Relaxed point defects in CuCd2GaTe4 (I-42m)

Each is one defect in a periodic cell, named by the atoms that it adds and removes. Nearby atoms may have rearranged, and its site needn't be the most stable one. Unless it was free, the lattice is the bulk crystal's, which may come from another functional.

One Te vacancy (Cd12Cu6Ga6Te23, charge +2), relaxed in r2SCAN:
47
Lattice="3.1262 -9.3786 -6.3662 3.1262 9.3786 -6.3662 9.3786 -3.1262 6.3662" pbc="T T T"
Cd 6.228 -3.136 -9.639
Cd 9.696 -0.397 -9.14
Cd 5.877 3.447 -9.149
Te 4.653 -4.654 -7.794
Te 7.727 -1.671 -7.753
Te 4.605 1.473 -7.777
Ga 6.696 -5.821 -6.75
Cu 9.402 -3.129 -6.376
Cu 9.387 3.127 -6.354
Cu 3.171 -3.059 -6.348
Ga 6.264 0.018 -6.308
Ga 12.529 -0.022 -6.315
Ga 6.218 6.262 -6.314
Te 13.992 -4.723 -4.936
Te 10.904 -1.581 -4.944
Te 4.659 -1.549 -4.9
Te 7.878 1.578 -4.945
Te 4.652 4.633 -4.948
Te 7.921 -4.616 -4.834
Cd 9.457 -6.325 -3.175
Cd 12.424 -3.164 -3.211
Cd 6.213 -3.075 -3.173
Cd 9.383 -0.006 -3.167
Cd 3.09 0.055 -3.206
Cd 6.312 3.133 -3.236
Te 10.966 -10.93 -1.454
Te 1.574 -1.541 -1.455
Te 10.985 1.545 -1.467
Te 7.796 4.721 -1.464
Te 7.84 -7.776 -1.383
Te 4.741 -4.666 -1.373
Te 10.952 -4.73 -1.413
Te 7.796 -1.551 -1.435
Te 4.753 1.536 -1.448
Cu 12.101 5.843 -0.395
Ga 9.349 3.084 -0.058
Ga 9.368 -3.132 0.001
Cu 6.308 0.007 -0.001
Cu 12.503 -0.006 -0.038
Te 11.039 -7.8 1.406
Te 7.786 -4.705 1.424
Te 4.685 -1.473 1.399
Te 10.966 -1.533 1.394
Te 7.819 1.51 1.42
Cd 9.388 -6.241 3.142
Cd 6.255 -3.103 3.145
Cd 9.415 -0.034 3.149

One Te vacancy (Cd12Cu6Ga6Te23, charge -2), relaxed in r2SCAN:
47
Lattice="3.1262 -9.3786 -6.3662 3.1262 9.3786 -6.3662 9.3786 -3.1262 6.3662" pbc="T T T"
Cd 6.286 -3.118 -9.499
Te 4.7 -4.615 -7.791
Te 7.902 -1.536 -7.818
Te 4.749 1.63 -7.831
Cu 9.385 -3.125 -6.364
Ga 6.238 -0.044 -6.394
Cu 3.155 3.129 -6.396
Cu 3.124 -3.191 -6.321
Ga 5.878 -6.585 -6.021
Te 7.832 -4.672 -4.968
Te 7.861 1.578 -4.984
Te 4.675 4.702 -4.951
Te 14.028 -4.706 -4.907
Te 4.694 -1.621 -4.913
Te 10.953 -1.579 -4.932
Cd 5.714 -8.807 -3.285
Cd 3.765 -6.84 -3.332
Cd 9.346 -6.164 -3.173
Cd 6.333 -3.182 -3.159
Cd 9.355 -0.013 -3.19
Cd 3.253 0.071 -3.186
Cd 6.245 3.081 -3.216
Cd 12.501 -3.089 -3.11
Te 10.991 -10.902 -1.481
Te 1.588 -1.521 -1.485
Te 10.974 1.554 -1.465
Te 7.791 4.739 -1.483
Te 7.838 -7.822 -1.438
Te 4.688 -4.72 -1.444
Te 10.983 -4.722 -1.359
Te 7.782 -1.524 -1.371
Te 4.736 1.591 -1.42
Cu 12.128 5.879 -0.38
Cu 6.309 -6.218 -0.037
Ga 3.176 -3.075 0.023
Ga 9.389 -3.116 0.026
Cu 6.169 -0.007 0.014
Ga 9.333 3.116 -0.033
Ga 9.456 -9.322 0.058
Te 10.993 -1.521 1.44
Te 7.749 1.559 1.416
Te 7.806 -4.698 1.493
Te 4.499 -1.313 1.543
Te 11.22 -8.011 1.581
Cd 9.51 -6.338 3.123
Cd 6.175 -2.988 3.127
Cd 9.456 0.135 3.163

One Te vacancy (Cd12Cu6Ga6Te23, charge +1, atomic moments summing to 0.6 μB), relaxed in r2SCAN:
47
Lattice="3.1262 -9.3786 -6.3662 3.1262 9.3786 -6.3662 9.3786 -3.1262 6.3662" pbc="T T T"
Cd 6.217 -3.182 -9.619
Cd 9.702 -0.345 -9.157
Cd 5.921 3.446 -9.16
Te 4.685 -4.65 -7.788
Te 7.745 -1.655 -7.786
Te 4.619 1.48 -7.788
Cu 3.193 -3.081 -6.391
Cu 9.407 -3.119 -6.398
Ga 6.228 -6.29 -6.274
Ga 6.272 0.002 -6.315
Ga 12.544 -0.015 -6.32
Ga 6.219 6.278 -6.324
Te 10.912 -1.575 -4.954
Te 7.869 1.593 -4.954
Te 4.659 4.635 -4.971
Te 14.012 -4.729 -4.95
Te 7.897 -4.633 -4.93
Te 4.679 -1.576 -4.91
Cd 9.433 -6.221 -3.222
Cd 12.439 -3.168 -3.226
Cd 6.313 -3.104 -3.214
Cd 9.376 0 -3.183
Cd 3.185 0.075 -3.19
Cd 6.263 3.119 -3.213
Te 10.98 -10.911 -1.474
Te 1.588 -1.524 -1.479
Te 10.978 1.544 -1.47
Te 7.797 4.725 -1.482
Te 7.878 -7.744 -1.393
Te 10.971 -4.717 -1.406
Te 4.765 -4.637 -1.385
Te 7.81 -1.535 -1.426
Te 4.746 1.571 -1.436
Cu 12.111 5.859 -0.412
Cu 6.276 0.029 -0.051
Ga 9.334 3.089 -0.059
Cu 6.271 -6.245 0.006
Ga 9.401 -3.101 -0.004
Cu 12.49 -0.021 -0.037
Te 11.053 -7.792 1.408
Te 7.806 -4.692 1.416
Te 4.695 -1.463 1.395
Te 10.972 -1.526 1.437
Te 7.792 1.523 1.407
Cd 9.391 -6.241 3.144
Cd 6.26 -3.097 3.142
Cd 9.438 0.068 3.164

One Ga vacancy (Cd12Cu6Ga5Te24, charge -3), relaxed in r2SCAN:
47
Lattice="3.1262 -9.3786 -6.3662 3.1262 9.3786 -6.3662 9.3786 -3.1262 6.3662" pbc="T T T"
Cu 6.235 0.002 -12.675
Cd 6.423 -3.078 -9.487
Cd 9.307 -0.15 -9.49
Cd 6.105 3.072 -9.474
Te 4.68 -4.655 -7.809
Te 7.775 -1.527 -7.7
Te 4.737 1.517 -7.697
Cu 9.326 -3.116 -6.454
Ga 6.244 -6.269 -6.367
Cu 3.171 3.094 -6.449
Ga 6.261 6.205 -6.367
Cu 3.153 -3.082 -6.306
Ga 12.448 -0.004 -6.343
Cu 9.363 3.088 -6.272
Te 4.727 -1.519 -5.04
Te 7.775 1.505 -5.042
Te 4.668 -7.829 -4.887
Te 7.814 -4.659 -4.932
Te 14.083 -4.676 -4.86
Te 10.873 -1.61 -4.941
Te 4.677 4.632 -4.932
Cd 6.083 -3.074 -3.251
Cd 9.321 0.132 -3.264
Cd 6.394 3.041 -3.261
Cd 9.36 -6.233 -3.177
Cd 3.189 -0.149 -3.248
Cd 12.516 3.113 -3.177
Cd 9.364 6.245 -3.184
Cd 12.561 -2.954 -3.12
Te 7.771 -7.803 -1.455
Te 10.976 -4.693 -1.452
Te 7.808 -1.557 -1.499
Te 4.695 1.545 -1.478
Te 10.952 -10.959 -1.422
Te 4.718 -4.747 -1.43
Te 1.533 -1.542 -1.399
Te 10.965 1.537 -1.418
Te 7.792 4.699 -1.42
Cu 6.276 0.006 -0.062
Ga 9.397 -3.093 -0.017
Ga 9.415 3.156 -0.002
Te 10.957 -7.796 1.4
Te 7.817 -4.694 1.425
Te 4.729 -1.533 1.398
Te 10.995 -1.537 1.444
Te 7.796 1.55 1.421
Cd 9.401 0 3.184

One interstitial Te atom (Cd12Cu6Ga6Te25, charge -2), loosely relaxed in r2SCAN:
49
Lattice="3.1262 -9.3786 -6.3662 3.1262 9.3786 -6.3662 9.3786 -3.1262 6.3662" pbc="T T T"
Cd 6.169 -3.146 -9.601
Cd 6.038 3.235 -9.562
Cd 9.347 0.005 -9.52
Te 4.638 -4.698 -7.825
Te 7.881 -1.709 -7.831
Te 4.818 1.436 -7.674
Cu 9.361 -3.169 -6.376
Ga 6.268 -6.179 -6.337
Ga 6.388 -0.154 -6.349
Ga 12.569 -0.012 -6.307
Cu 9.302 3.06 -6.335
Ga 6.185 6.165 -6.297
Cu 3.323 -9.265 -6.207
Cu 3.186 2.844 -6.205
Te 10.944 -1.698 -5.021
Te 7.843 -4.614 -4.878
Te 4.714 -1.667 -4.92
Te 4.596 4.572 -4.905
Te 4.711 -7.663 -4.812
Te 14.222 -4.456 -4.827
Te 7.865 1.496 -4.845
Cd 3.243 -0.07 -3.155
Cd 9.492 -0.089 -3.187
Cd 6.283 3.122 -3.176
Cd 9.279 6.301 -3.172
Cd 6.226 -3.168 -3.07
Cd 12.531 -3.057 -3.141
Cd 9.268 -6.191 -3.03
Cd 12.041 3.594 -2.73
Te 11.903 0.828 -2.099
Te 7.71 4.749 -1.452
Te 4.628 -4.777 -1.396
Te 10.972 -4.667 -1.409
Te 7.77 -1.506 -1.423
Te 4.71 1.584 -1.402
Te 10.97 -11.076 -1.327
Te 7.752 -7.858 -1.346
Te 1.651 -1.467 -1.326
Ga 10.207 3.861 -0.854
Cu 12.507 -6.281 -0.017
Ga 9.339 -3.125 0.007
Cu 6.13 -0.043 0.041
Te 9.855 1.395 -0.042
Te 10.864 -7.632 1.415
Te 7.686 -4.66 1.36
Te 4.599 -1.565 1.427
Te 10.926 -1.687 1.576
Te 7.447 1.385 1.712
Cd 9.243 -0.074 3.251

One interstitial Te atom (Cd12Cu6Ga6Te25, charge -1, atomic moments summing to 0.6 μB), loosely relaxed in r2SCAN:
49
Lattice="3.1262 -9.3786 -6.3662 3.1262 9.3786 -6.3662 9.3786 -3.1262 6.3662" pbc="T T T"
Cd 6.188 -3.14 -9.614
Cd 9.346 0.044 -9.505
Cd 6.065 3.224 -9.54
Te 4.663 -4.692 -7.837
Te 7.884 -1.694 -7.843
Te 4.795 1.459 -7.658
Ga 6.282 -6.188 -6.353
Cu 3.153 -3.154 -6.395
Cu 9.38 -3.169 -6.403
Ga 6.369 -0.152 -6.352
Cu 9.307 3.077 -6.306
Ga 6.186 6.178 -6.305
Cu 3.306 -9.221 -6.246
Cu 3.085 2.968 -6.239
Te 10.943 -1.696 -5.034
Te 7.874 -4.633 -4.906
Te 4.718 -1.678 -4.918
Te 7.852 1.493 -4.859
Te 4.608 4.581 -4.911
Te 4.712 -7.654 -4.823
Te 14.236 -4.421 -4.841
Cd 9.387 -0.17 -3.22
Cd 6.274 3.099 -3.182
Cd 6.241 -3.198 -3.098
Cd 12.505 -3.033 -3.122
Cd 3.248 -0.09 -3.149
Cd 9.283 -6.192 -3.036
Cd 12.15 3.47 -2.822
Te 11.814 0.797 -2.177
Te 7.762 4.757 -1.494
Te 4.645 -4.763 -1.382
Te 10.978 -4.682 -1.404
Te 7.763 -1.571 -1.387
Te 4.72 1.562 -1.404
Te 10.963 -11.015 -1.319
Te 7.753 -7.819 -1.335
Te 1.605 -1.469 -1.332
Ga 10.126 3.801 -0.701
Ga 9.35 -3.172 0.044
Cu 6.151 -0.068 0.038
Te 9.889 1.345 0.031
Ga 9.431 -9.343 0.08
Te 10.904 -7.614 1.436
Te 7.664 -4.667 1.439
Te 4.575 -1.535 1.422
Te 10.933 -1.705 1.573
Te 7.455 1.366 1.711
Cd 6.167 -2.979 3.19
Cd 9.281 -0.069 3.254

One interstitial Ga atom (Cd12Cu6Ga7Te24, charge +3), relaxed in r2SCAN:
49
Lattice="3.1262 -9.3786 -6.3662 3.1262 9.3786 -6.3662 9.3786 -3.1262 6.3662" pbc="T T T"
Cd 6.295 -3.098 -9.562
Cd 9.358 -0.056 -9.589
Cd 6.31 3.113 -9.498
Te 4.788 -4.661 -7.771
Te 7.797 -1.542 -7.787
Te 4.615 1.658 -7.794
Cu 3.122 -9.32 -6.351
Cu 3.155 -3.21 -6.389
Cu 9.353 -3.054 -6.388
Ga 12.513 -0.027 -6.367
Ga 6.218 0.066 -6.412
Cu 9.388 3.072 -6.391
Ga 6.257 6.239 -6.362
Ga 6.282 -6.297 -6.319
Te 7.883 -4.654 -4.962
Te 10.945 -1.625 -4.955
Te 4.569 -1.505 -5.016
Te 7.772 1.642 -4.968
Te 4.626 4.673 -4.962
Te 4.675 -7.843 -4.92
Te 14.134 -4.594 -4.899
Cd 6.023 -3.246 -3.426
Cd 9.373 0.024 -3.413
Cd 12.529 -3.086 -3.165
Cd 6.208 3.161 -3.208
Cd 9.134 -6.136 -2.985
Cd 3.33 -0.164 -2.924
Te 11.045 -4.803 -1.475
Te 7.892 -1.649 -1.466
Te 10.866 1.652 -1.471
Te 7.718 4.797 -1.48
Te 10.929 -11.007 -1.431
Te 7.745 -7.895 -1.413
Te 4.765 -4.685 -1.413
Te 1.486 -1.562 -1.384
Te 4.815 1.553 -1.372
Ga 9.401 -3.383 0.006
Cu 6.342 -0.035 0.01
Ga 9.388 -0.004 -0.008
Cu 12.414 0.037 -0.004
Ga 9.357 3.396 -0.003
Te 11.04 -7.884 1.397
Te 4.729 -1.537 1.397
Te 7.736 -4.801 1.459
Te 10.894 -1.622 1.465
Te 7.884 1.616 1.463
Cd 9.614 -6.172 2.993
Cd 6.23 -3.106 3.152
Cd 9.394 0.021 3.409

Cu in place of one Te atom (Cd12Cu7Ga6Te23, charge +1), loosely relaxed in r2SCAN:
48
Lattice="3.1262 -9.3786 -6.3662 3.1262 9.3786 -6.3662 9.3786 -3.1262 6.3662" pbc="T T T"
Cd 6.261 -3.127 -9.616
Cd 9.68 -0.377 -9.187
Te 4.793 1.637 -7.912
Te 4.659 -4.578 -7.819
Te 7.75 -1.647 -7.727
Cu 3.183 3.12 -6.445
Ga 6.266 6.204 -6.365
Cu 9.326 -3.183 -6.327
Ga 6.223 0.049 -6.332
Ga 12.464 0.029 -6.272
Cu 9.338 3.157 -6.339
Ga 5.91 -6.364 -6.129
Cu 3.656 -7.106 -6.01
Te 7.718 -4.736 -4.933
Te 14.043 -4.654 -4.912
Te 4.639 -1.556 -4.935
Te 10.87 -1.596 -4.914
Te 7.797 1.631 -4.897
Te 4.676 4.646 -4.95
Cd 3.398 -6.39 -3.401
Cd 9.373 -6.2 -3.213
Cd 6.281 -3.081 -3.199
Cd 9.354 0.04 -3.178
Cd 3.202 0.092 -3.171
Cd 12.492 -3.081 -3.142
Cd 6.193 3.137 -3.092
Te 4.733 -4.719 -1.492
Te 10.987 1.563 -1.454
Te 11.055 -10.826 -1.373
Te 7.813 -7.749 -1.389
Te 10.93 -4.667 -1.439
Te 1.627 -1.492 -1.408
Te 7.764 -1.489 -1.421
Te 7.808 4.754 -1.419
Te 4.587 1.635 -1.306
Cu 12.325 6.066 -0.18
Cu 12.479 -6.202 -0.027
Ga 9.375 -3.066 -0.018
Cu 6.209 0.066 -0.036
Ga 9.383 3.128 -0.024
Te 11.044 -7.822 1.44
Te 7.861 -4.737 1.421
Te 4.753 -1.535 1.423
Te 11.012 -1.515 1.392
Te 7.767 1.576 1.395
Cd 9.476 0.13 3.083
Cd 9.464 -6.234 3.226
Cd 6.326 -3.189 3.172

Cu in place of one Te atom (Cd12Cu7Ga6Te23, charge -3), relaxed in r2SCAN:
48
Lattice="3.1262 -9.3786 -6.3662 3.1262 9.3786 -6.3662 9.3786 -3.1262 6.3662" pbc="T T T"
Cd 8.768 0.464 -9.668
Cd 6.303 -3.076 -9.533
Te 4.688 -4.587 -7.855
Te 7.879 -1.542 -7.764
Te 4.73 1.604 -7.782
Cu 3.155 3.181 -6.391
Cu 3.136 -3.188 -6.316
Cu 9.464 -3.076 -6.346
Ga 6.236 -0.036 -6.332
Ga 6.045 -6.399 -6.199
Cu 4.545 -8.004 -5.446
Te 7.875 -4.62 -4.998
Te 4.694 4.729 -4.955
Te 14.038 -4.68 -4.899
Te 4.674 -1.614 -4.878
Te 10.999 -1.537 -4.919
Te 7.869 1.581 -4.936
Cd 3.656 -6.84 -3.319
Cd 9.254 -6.232 -3.166
Cd 6.29 -3.239 -3.154
Cd 9.393 -0.021 -3.162
Cd 3.175 0.071 -3.163
Cd 6.271 3.154 -3.211
Cd 12.491 -3.106 -3.104
Te 7.697 -7.853 -1.481
Te 4.664 -4.784 -1.453
Te 4.771 1.59 -1.465
Te 10.976 1.592 -1.458
Te 7.827 4.76 -1.471
Te 11.062 -11.013 -1.438
Te 10.946 -4.765 -1.378
Te 7.762 -1.548 -1.39
Te 1.5 -1.445 -1.443
Ga 9.507 -9.278 -0.041
Cu 6.3 -6.217 -0.017
Ga 9.372 -3.137 0.018
Ga 3.191 -3.019 -0.04
Cu 6.156 -0.026 0.019
Ga 9.315 3.105 0.05
Cu 12.376 6.111 0.001
Te 10.985 -1.512 1.403
Te 7.8 -4.71 1.489
Te 7.698 1.497 1.466
Te 11.245 -7.994 1.602
Te 4.505 -1.321 1.57
Cd 9.553 -6.309 3.135
Cd 6.21 -2.959 3.14
Cd 9.41 0.05 3.191

Cu in place of one Ga atom (Cd12Cu7Ga5Te24, charge -2), relaxed in r2SCAN:
48
Lattice="3.1262 -9.3786 -6.3662 3.1262 9.3786 -6.3662 9.3786 -3.1262 6.3662" pbc="T T T"
Cu 6.245 -0.001 -12.706
Cd 6.357 -3.091 -9.51
Cd 9.325 -0.089 -9.511
Cd 6.161 3.086 -9.498
Te 4.674 -4.656 -7.805
Te 7.806 -1.556 -7.743
Te 4.703 1.547 -7.74
Ga 6.243 -6.259 -6.362
Cu 9.347 -3.125 -6.416
Cu 6.257 -0.002 -6.368
Ga 12.469 -0.005 -6.353
Cu 3.153 3.106 -6.408
Ga 6.257 6.218 -6.362
Cu 3.136 -3.099 -6.337
Cu 9.368 3.099 -6.318
Te 4.7 -1.554 -4.995
Te 7.804 1.543 -4.987
Te 4.662 -7.834 -4.906
Te 7.824 -4.662 -4.929
Te 14.09 -4.674 -4.892
Te 10.891 -1.606 -4.939
Te 4.672 4.64 -4.93
Cd 9.368 -6.241 -3.177
Cd 6.15 -3.091 -3.221
Cd 3.174 -0.094 -3.223
Cd 9.341 0.073 -3.233
Cd 6.332 3.064 -3.228
Cd 12.51 3.113 -3.179
Cd 9.37 6.241 -3.183
Cd 12.548 -3.028 -3.144
Te 7.802 -1.555 -1.467
Te 4.697 1.542 -1.451
Te 10.954 -10.964 -1.429
Te 7.778 -7.801 -1.449
Te 4.713 -4.737 -1.428
Te 10.97 -4.699 -1.444
Te 1.539 -1.549 -1.413
Te 10.963 1.538 -1.421
Te 7.794 4.698 -1.425
Ga 9.391 -3.105 -0.003
Cu 6.265 0.001 -0.028
Ga 9.402 3.145 -0.001
Te 10.959 -7.799 1.412
Te 7.807 -4.707 1.426
Te 4.72 -1.541 1.418
Te 10.986 -1.539 1.447
Te 7.797 1.546 1.428
Cd 9.393 0 3.187

Cu in place of one Ga atom (Cd12Cu7Ga5Te24, charge -1, atomic moments summing to 0.8 μB), relaxed in r2SCAN:
48
Lattice="3.1262 -9.3786 -6.3662 3.1262 9.3786 -6.3662 9.3786 -3.1262 6.3662" pbc="T T T"
Cu 6.249 0.003 -12.714
Cd 6.322 -3.103 -9.513
Cd 9.349 -0.059 -9.531
Cd 6.189 3.099 -9.515
Te 4.669 -4.662 -7.801
Te 7.798 -1.534 -7.766
Te 4.715 1.532 -7.762
Ga 6.244 -6.261 -6.365
Cu 9.343 -3.114 -6.403
Ga 12.481 -0.002 -6.365
Cu 3.157 3.097 -6.394
Ga 6.257 6.226 -6.367
Cu 3.131 -3.104 -6.339
Cu 6.258 0.002 -6.331
Cu 9.376 3.103 -6.329
Te 4.688 -1.561 -4.996
Te 7.826 1.549 -4.982
Te 4.663 -7.835 -4.914
Te 7.816 -4.656 -4.933
Te 14.094 -4.668 -4.904
Te 10.891 -1.594 -4.941
Te 4.676 4.636 -4.926
Cd 9.371 -6.239 -3.181
Cd 6.156 -3.089 -3.209
Cd 12.526 -3.057 -3.153
Cd 3.166 -0.088 -3.207
Cd 9.343 0.058 -3.211
Cd 6.32 3.059 -3.211
Te 7.794 -1.551 -1.462
Te 10.957 -10.968 -1.431
Te 7.784 -7.798 -1.447
Te 4.712 -4.733 -1.425
Te 10.962 -4.702 -1.442
Te 1.536 -1.553 -1.414
Te 4.698 1.536 -1.447
Te 10.974 1.535 -1.426
Te 7.791 4.706 -1.429
Ga 9.382 -3.109 -0.007
Cu 6.262 -0.002 -0.024
Ga 9.396 3.133 0.022
Te 10.96 -7.805 1.417
Te 7.806 -4.709 1.427
Te 4.717 -1.543 1.421
Te 10.987 -1.546 1.442
Te 7.791 1.538 1.43
Cd 9.393 -6.258 3.178
Cd 6.252 -3.131 3.176
Cd 9.39 -0.001 3.189

Cd in place of one Te atom (Cd13Cu6Ga6Te23, charge +2), relaxed in r2SCAN:
48
Lattice="3.1262 -9.3786 -6.3662 3.1262 9.3786 -6.3662 9.3786 -3.1262 6.3662" pbc="T T T"
Cd 6.281 -3.095 -9.655
Cd 6.105 3.297 -9.322
Cd 9.671 -0.346 -9.159
Te 4.668 -4.567 -7.86
Te 4.646 1.531 -7.808
Te 7.742 -1.647 -7.738
Ga 6.269 -6.131 -6.436
Cu 3.141 -3.076 -6.391
Cu 9.361 -3.149 -6.349
Ga 6.241 0.027 -6.308
Ga 12.485 -0.008 -6.282
Cu 9.37 3.143 -6.34
Ga 6.243 6.268 -6.335
Cd 4.121 -7.569 -5.621
Te 4.656 4.661 -4.983
Te 7.815 -4.671 -4.896
Te 14.004 -4.675 -4.922
Te 4.64 -1.562 -4.923
Te 10.867 -1.583 -4.919
Te 7.824 1.617 -4.931
Cd 9.405 -6.256 -3.2
Cd 6.261 -3.063 -3.197
Cd 12.423 -3.129 -3.178
Cd 9.351 0.041 -3.177
Cd 3.164 0.1 -3.216
Cd 6.248 3.177 -3.196
Te 1.608 -1.486 -1.451
Te 10.98 1.569 -1.472
Te 10.977 -10.892 -1.444
Te 7.842 -7.755 -1.373
Te 10.927 -4.702 -1.422
Te 4.763 -4.65 -1.402
Te 7.776 -1.5 -1.432
Te 4.702 1.605 -1.416
Te 7.786 4.753 -1.448
Cu 12.198 5.944 -0.302
Cu 12.498 0.003 -0.056
Ga 9.358 3.12 -0.066
Ga 9.366 -3.084 -0.02
Cu 6.256 0.056 -0.027
Te 11.034 -7.797 1.418
Te 7.82 -4.706 1.418
Te 4.704 -1.459 1.409
Te 10.972 -1.51 1.397
Te 7.79 1.565 1.396
Cd 6.249 -3.147 3.126
Cd 9.427 0.071 3.119
Cd 9.407 -6.215 3.178

Cd in place of one Ga atom (Cd13Cu6Ga5Te24, charge -1), relaxed in r2SCAN:
48
Lattice="3.1262 -9.3786 -6.3662 3.1262 9.3786 -6.3662 9.3786 -3.1262 6.3662" pbc="T T T"
Cd 6.29 -3.149 -9.568
Cd 9.386 -0.04 -9.575
Cd 6.214 3.141 -9.559
Te 7.931 -1.689 -7.888
Te 4.566 1.674 -7.882
Te 4.664 -4.668 -7.809
Ga 6.241 -6.254 -6.364
Cu 9.388 -3.174 -6.383
Cd 6.254 -0.002 -6.357
Ga 12.466 -0.015 -6.366
Ga 6.26 6.225 -6.358
Cu 15.616 -3.125 -6.342
Te 10.868 -1.593 -4.957
Te 4.66 -7.835 -4.925
Te 7.826 -4.669 -4.931
Te 14.083 -4.675 -4.908
Te 4.554 -1.696 -4.858
Te 7.952 1.68 -4.85
Te 4.684 4.629 -4.936
Cd 9.373 -6.249 -3.184
Cd 6.21 -3.146 -3.165
Cd 12.485 -3.088 -3.207
Cd 3.113 -0.044 -3.161
Cd 9.401 0.029 -3.167
Cd 6.29 3.12 -3.165
Cd 9.377 6.249 -3.185
Te 7.784 -7.801 -1.453
Te 7.808 -1.55 -1.453
Te 10.953 -10.967 -1.425
Te 4.713 -4.752 -1.411
Te 10.961 -4.701 -1.448
Te 1.524 -1.558 -1.393
Te 4.699 1.544 -1.438
Te 10.971 1.563 -1.405
Te 7.821 4.704 -1.415
Cu 12.458 -6.282 -0.018
Cu 6.317 -6.225 0.02
Ga 9.408 -3.096 -0.002
Cu 6.271 0.005 -0.029
Cu 12.489 0.023 0
Ga 9.39 3.132 0.009
Te 10.922 -7.802 1.404
Te 7.836 -4.676 1.434
Te 4.742 -1.549 1.399
Te 7.793 1.541 1.43
Te 10.985 -1.528 1.452
Cd 9.385 -6.255 3.188
Cd 9.374 -0.005 3.187

Ga in place of one Te atom (Cd12Cu6Ga7Te23, charge +3), loosely relaxed in r2SCAN:
48
Lattice="3.1262 -9.3786 -6.3662 3.1262 9.3786 -6.3662 9.3786 -3.1262 6.3662" pbc="T T T"
Cd 6.265 -3.095 -9.646
Cd 9.635 -0.347 -9.101
Cd 5.93 3.399 -9.101
Te 4.639 -4.619 -7.826
Te 7.716 -1.677 -7.71
Te 4.609 1.464 -7.739
Ga 6.514 -5.975 -6.633
Cu 3.136 3.116 -6.374
Cu 9.346 -3.157 -6.306
Cu 3.155 -3.072 -6.343
Ga 6.263 0.017 -6.274
Cu 9.401 3.123 -6.306
Ga 6.275 6.26 -6.251
Ga 4.459 -7.961 -6.188
Ga 12.507 -0.002 -6.223
Te 14.03 -4.669 -4.929
Te 4.671 -1.59 -4.902
Te 10.881 -1.6 -4.897
Te 7.884 1.572 -4.916
Te 4.666 4.643 -4.932
Te 7.829 -4.686 -4.828
Cd 3.166 0.069 -3.259
Cd 12.43 -3.159 -3.174
Cd 6.351 3.171 -3.232
Cd 9.344 6.223 -3.221
Cd 9.442 -6.303 -3.148
Cd 6.239 -3.066 -3.141
Cd 9.383 0.002 -3.128
Te 1.634 -1.522 -1.451
Te 10.979 -10.903 -1.427
Te 10.951 -4.731 -1.392
Te 7.792 -1.527 -1.399
Te 11.011 1.546 -1.438
Te 4.771 1.558 -1.446
Te 7.781 4.749 -1.409
Te 7.857 -7.77 -1.338
Te 4.77 -4.66 -1.334
Cu 12.216 5.93 -0.326
Ga 9.389 3.117 -0.066
Ga 9.379 -3.112 0.004
Cu 6.301 0.034 0.017
Te 7.804 -4.695 1.444
Te 10.964 -1.521 1.421
Te 7.809 1.581 1.4
Te 11.075 -7.815 1.459
Te 4.694 -1.418 1.456
Cd 9.357 -6.262 3.143
Cd 9.38 0.032 3.094

Ga in place of one Te atom (Cd12Cu6Ga7Te23, charge -3), relaxed in r2SCAN:
48
Lattice="3.1262 -9.3786 -6.3662 3.1262 9.3786 -6.3662 9.3786 -3.1262 6.3662" pbc="T T T"
Cd 6.274 -3.075 -9.488
Te 4.715 -4.636 -7.786
Te 7.917 -1.526 -7.796
Te 4.732 1.648 -7.766
Cu 9.389 -3.116 -6.354
Ga 6.267 -0.021 -6.381
Cu 3.136 3.135 -6.342
Ga 5.947 -6.526 -5.994
Ga 4.376 -8.123 -5.006
Te 7.832 -4.682 -4.971
Te 14.09 -4.667 -4.951
Te 4.687 -1.597 -4.92
Te 10.975 -1.557 -4.945
Te 7.861 1.595 -4.935
Te 4.68 4.707 -4.915
Cd 6.09 -9.114 -3.442
Cd 3.375 -6.411 -3.445
Cd 9.308 -6.217 -3.168
Cd 6.28 -3.21 -3.176
Cd 12.584 -3.053 -3.155
Cd 3.204 0.033 -3.15
Cd 9.415 0.004 -3.192
Cd 6.229 3.095 -3.167
Te 7.761 -7.842 -1.471
Te 4.66 -4.757 -1.462
Te 10.982 -4.678 -1.458
Te 1.556 -1.537 -1.457
Te 10.976 -10.946 -1.449
Te 7.812 -1.546 -1.447
Te 4.713 1.575 -1.404
Te 10.963 1.566 -1.412
Te 7.808 4.712 -1.434
Cu 12.452 6.199 -0.075
Ga 9.431 -9.281 -0.012
Cu 6.272 -6.24 -0.048
Cu 12.522 -6.238 -0.04
Ga 3.192 -3.103 -0.005
Ga 9.4 -3.112 -0.004
Cu 6.222 -0.024 -0.048
Ga 9.333 3.111 0.072
Te 7.792 -4.704 1.411
Te 10.984 -7.724 1.451
Te 4.743 -1.544 1.462
Te 10.963 -1.53 1.466
Te 7.729 1.502 1.455
Cd 9.398 -6.233 3.181
Cd 6.269 -3.097 3.188
Cd 9.414 0.083 3.232
